Relaxed surfaces of InAlTe2 (P63mc)

Miller indices refer to the conventional cell with roughly a = 4.2 Å, c = 18.6 Å. A slab's termination, or an adsorbate's site, needn't be the most stable one. Unless it was free, the lattice is the bulk crystal's, which may come from another functional.

A (0001) slab (2 Al, 2 In and 4 Te atoms), relaxed in r2SCAN with the first 4 atoms held:
8
Lattice="4.2082 0 0 -2.1041 3.6444 0 0 0 28.7548" pbc="T T F"
Al 2.104 1.215 11.284
Te 0 2.43 12.487
Te 2.104 1.215 16.268
In 0 2.43 17.719
Te 0 2.43 7.182
In 2.104 1.215 8.623
Al 0 2.43 20.38
Te 2.104 1.215 21.584

A (11-20) slab (12 Al, 12 In and 24 Te atoms), relaxed in r2SCAN:
48
Lattice="7.2889 0 0 0 18.1965 0 0 0 24.8606" pbc="T T F"
Te 5.086 1.813 6.807
Te 2.203 10.911 6.807
Te 4.938 7.181 7.233
Te 2.35 16.279 7.233
In 2.933 3.156 7.688
In 4.356 12.255 7.688
Al 2.941 5.821 7.935
Al 4.348 14.92 7.935
In 6.106 3.18 9.072
In 1.183 12.278 9.072
Te 1.192 1.621 9.234
Al 6.065 5.857 9.201
Te 6.097 10.719 9.234
Al 1.224 14.956 9.201
Te 1.174 7.144 9.358
Te 6.115 16.242 9.358
Te 4.894 1.756 11.294
Te 2.395 10.854 11.294
In 2.409 3.129 11.381
Al 2.412 5.81 11.385
Te 4.864 6.965 11.387
In 4.88 12.227 11.381
Al 4.876 14.908 11.385
Te 2.425 16.064 11.387
In 6.053 3.129 13.48
Al 6.057 5.81 13.476
Te 1.219 6.965 13.474
In 1.236 12.227 13.48
Al 1.232 14.908 13.476
Te 6.069 16.064 13.474
Te 1.25 1.756 13.567
Te 6.039 10.854 13.567
Te 4.819 7.144 15.503
Te 2.47 16.242 15.503
Te 4.837 1.621 15.627
Te 2.452 10.719 15.627
Al 2.421 5.857 15.659
Al 4.868 14.956 15.659
In 2.462 3.18 15.789
In 4.827 12.278 15.789
Al 6.585 5.821 16.925
Al 0.704 14.92 16.925
In 6.577 3.156 17.173
In 0.712 12.255 17.173
Te 1.294 7.181 17.628
Te 5.995 16.279 17.628
Te 1.441 1.813 18.054
Te 5.848 10.911 18.054

A (10-13) slab (16 Al, 16 In and 32 Te atoms), relaxed in r2SCAN with the first 18 atoms held:
64
Lattice="8.4165 0 0 2.1041 21.2286 0 0 0 26.8357" pbc="T T F"
Al 4.208 2.508 11.666
Al 8.416 2.508 11.666
In 4.208 9.275 12.897
In 8.416 9.275 12.897
Te 2.104 2.913 13.326
Te 6.312 2.913 13.326
In 4.208 19.576 13.418
In 8.416 19.576 13.418
Te 2.104 17.707 13.712
Te 6.312 17.707 13.712
Te 2.104 13.214 13.847
Te 6.312 13.214 13.847
Te 4.208 6.78 14.233
Te 8.416 6.78 14.233
Al 4.208 11.558 14.269
Al 8.416 11.558 14.269
Al 2.104 0.631 14.79
Al 6.312 0.631 14.79
Te 2.106 14.914 6.793
Te 6.316 14.915 6.799
Te 3.52 0.648 7.266
In 1.38 2.447 7.306
Te 7.38 1.035 7.543
Te 4.211 11.239 7.875
Te 8.419 11.237 7.879
Al 4.209 13.932 7.925
Al 8.422 13.93 7.926
Al 5.212 2.12 8.512
Al 1.933 4.078 9.267
Te 4.519 4.425 9.719
In 2.109 11.226 9.766
In 6.313 11.234 9.767
In 4.167 0.113 10.34
In 8.302 0.242 10.294
Te 4.211 14.929 10.513
Te 8.419 14.927 10.513
Te 8.389 19.507 10.53
Te 4.111 19.6 10.484
Te 8.416 4.945 10.594
Te 2.109 8.675 11.079
Te 6.311 8.679 11.079
Al 2.107 13.45 11.174
Al 6.314 13.453 11.185
In 2.102 7.6 15.903
In 6.315 7.382 15.978
Te 4.215 0.989 16.398
Te 8.414 1.077 16.369
In 2.177 17.659 16.535
Al 2.114 10.17 16.57
In 6.252 17.586 16.641
Te 4.293 11.577 16.991
Te 8.339 11.563 16.987
Te 4.166 15.849 17.212
Te 8.444 15.941 17.227
Al 6.309 9.686 17.405
Al 2.169 20.047 17.889
Al 6.282 19.964 17.946
Te 6.313 5.512 18.137
Te 2.107 6.282 18.44
In 4.593 7.805 18.818
In 8.036 7.803 18.807
Te 8.452 20.147 19.436
Te 4.204 20.309 19.476
In 9.761 17.16 19.763

A (10-17) slab (10 Al, 10 In and 20 Te atoms), relaxed in r2SCAN with the first 23 atoms held:
40
Lattice="4.2082 0 0 2.1041 31.3358 0 0 0 28.8971" pbc="T T F"
Te 4.208 30.701 11.403
Te 2.104 8.387 11.498
In 2.104 17.359 11.525
Al 4.208 21.873 11.578
Te 2.104 12.561 13.166
Al 2.104 3.733 13.341
Te 2.104 21.582 13.262
In 2.104 30.555 13.289
Te 2.104 27.734 13.519
Te 4.208 5.42 13.615
In 4.208 14.392 13.642
Al 2.104 18.906 13.694
Te 4.208 9.594 15.283
Te 4.208 18.615 15.378
In 4.208 27.588 15.405
Al 4.208 0.766 15.458
Te 4.208 24.767 15.635
Te 2.104 2.453 15.731
In 2.104 11.425 15.758
Al 4.208 15.939 15.81
Te 2.104 6.627 17.399
Te 2.104 15.648 17.495
Al 4.208 29.135 17.574
Te 2.104 6.168 7.376
Te 2.104 18.453 8.728
In 4.208 5.425 8.948
Te 4.208 2.587 9.303
In 4.208 19.775 10
Te 4.208 15.538 11.025
In 2.104 2.225 11.154
Al 4.208 6.905 11.405
In 2.104 25.654 17.288
In 4.208 8.31 17.821
Te 2.104 30.828 17.812
Al 2.104 12.981 17.892
Te 4.208 12.703 19.526
Al 2.104 26.541 19.764
Al 4.208 10.056 20.018
Te 4.208 28.172 20.096
Te 2.104 9.427 21.369
